Relaxed surfaces of ReSiAl (P4/nmm)

Miller indices refer to the conventional cell with roughly a = 3.2 Å, c = 8.0 Å. A slab's termination, or an adsorbate's site, needn't be the most stable one. Unless it was free, the lattice is the bulk crystal's, which may come from another functional.

A (001) slab (4 Al, 4 Re and 4 Si atoms), relaxed in r2SCAN:
12
Lattice="3.1735 0 0 0 3.1735 0 0 0 29.1641" pbc="T T F"
Al 2.38 2.38 7.287
Re 0.793 0.793 8.725
Si 2.38 2.38 9.89
Si 0.793 0.793 11.239
Re 2.38 2.38 12.421
Al 0.793 0.793 13.86
Al 2.38 2.38 15.304
Re 0.793 0.793 16.743
Si 2.38 2.38 17.925
Si 0.793 0.793 19.274
Re 2.38 2.38 20.439
Al 0.793 0.793 21.877

A (110) slab (10 Al, 10 Re and 10 Si atoms), relaxed in r2SCAN:
30
Lattice="4.488 0 0 0 8.0428 0 0 0 23.4961" pbc="T T F"
Al 0 3.31 7.192
Al 2.244 4.733 7.192
Si 0 0.696 7.277
Si 2.244 7.347 7.277
Re 2.244 1.855 7.35
Re 0 6.188 7.35
Si 2.244 0.675 9.499
Re 0 1.862 9.532
Al 2.244 3.302 9.49
Al 0 4.741 9.49
Re 2.244 6.181 9.532
Si 0 7.367 9.499
Si 0 0.672 11.748
Re 2.244 1.87 11.748
Al 0 3.315 11.748
Al 2.244 4.728 11.748
Re 0 6.173 11.748
Si 2.244 7.371 11.748
Si 2.244 0.675 13.997
Re 0 1.862 13.964
Al 2.244 3.302 14.006
Al 0 4.741 14.006
Re 2.244 6.181 13.964
Si 0 7.367 13.997
Re 2.244 1.855 16.146
Re 0 6.188 16.146
Si 0 0.696 16.219
Si 2.244 7.347 16.219
Al 0 3.31 16.305
Al 2.244 4.733 16.305

A (102) slab (10 Al, 10 Re and 10 Si atoms), relaxed in r2SCAN:
30
Lattice="3.1735 0 0 0 10.2456 0 0 0 26.5754" pbc="T T F"
Si 0.793 5.269 7.37
Re 2.38 3.438 7.864
Al 0.793 1.321 8.119
Al 2.38 9.228 8.392
Re 0.793 7.247 8.887
Si 2.38 5.401 9.345
Si 0.793 3.343 9.774
Re 2.38 1.413 10.272
Al 0.793 9.546 10.57
Al 2.38 7.435 10.968
Re 0.793 5.312 11.357
Si 2.38 3.401 11.854
Si 0.793 1.352 12.242
Re 2.38 9.692 12.748
Al 0.793 7.574 13.093
Al 2.38 5.469 13.483
Re 0.793 3.351 13.828
Si 2.38 1.446 14.334
Si 0.793 9.642 14.722
Re 2.38 7.731 15.218
Al 0.793 5.608 15.608
Al 2.38 3.497 16.006
Re 0.793 1.384 16.303
Si 2.38 9.7 16.802
Si 0.793 7.642 17.23
Re 2.38 5.796 17.689
Al 0.793 3.815 18.184
Al 2.38 1.477 18.457
Re 0.793 9.605 18.711
Si 2.38 7.774 19.206

A (101) slab (10 Al, 10 Re and 10 Si atoms), relaxed in r2SCAN:
30
Lattice="3.1735 0 0 0 8.6463 0 0 0 28.3332" pbc="T T F"
Al 2.38 2.1 7.388
Si 0.793 6.518 7.427
Re 0.793 0.232 8.277
Re 2.38 4.859 8.35
Si 2.38 7.237 9.222
Al 0.793 2.959 9.258
Al 2.38 1.026 10.212
Si 0.793 5.392 10.204
Re 0.793 7.75 11.174
Re 2.38 3.704 11.286
Al 0.793 1.784 12.213
Si 2.38 6.063 12.195
Si 0.793 4.229 13.18
Al 2.38 8.515 13.165
Re 0.793 6.593 14.108
Re 2.38 2.546 14.225
Al 0.793 0.623 15.169
Si 2.38 4.91 15.153
Si 0.793 3.075 16.138
Al 2.38 7.355 16.121
Re 0.793 5.435 17.047
Re 2.38 1.389 17.159
Si 2.38 3.747 18.129
Al 0.793 8.113 18.122
Si 0.793 1.902 19.112
Al 2.38 6.18 19.076
Re 0.793 4.28 19.983
Re 2.38 0.261 20.056
Si 2.38 2.621 20.907
Al 0.793 7.039 20.946
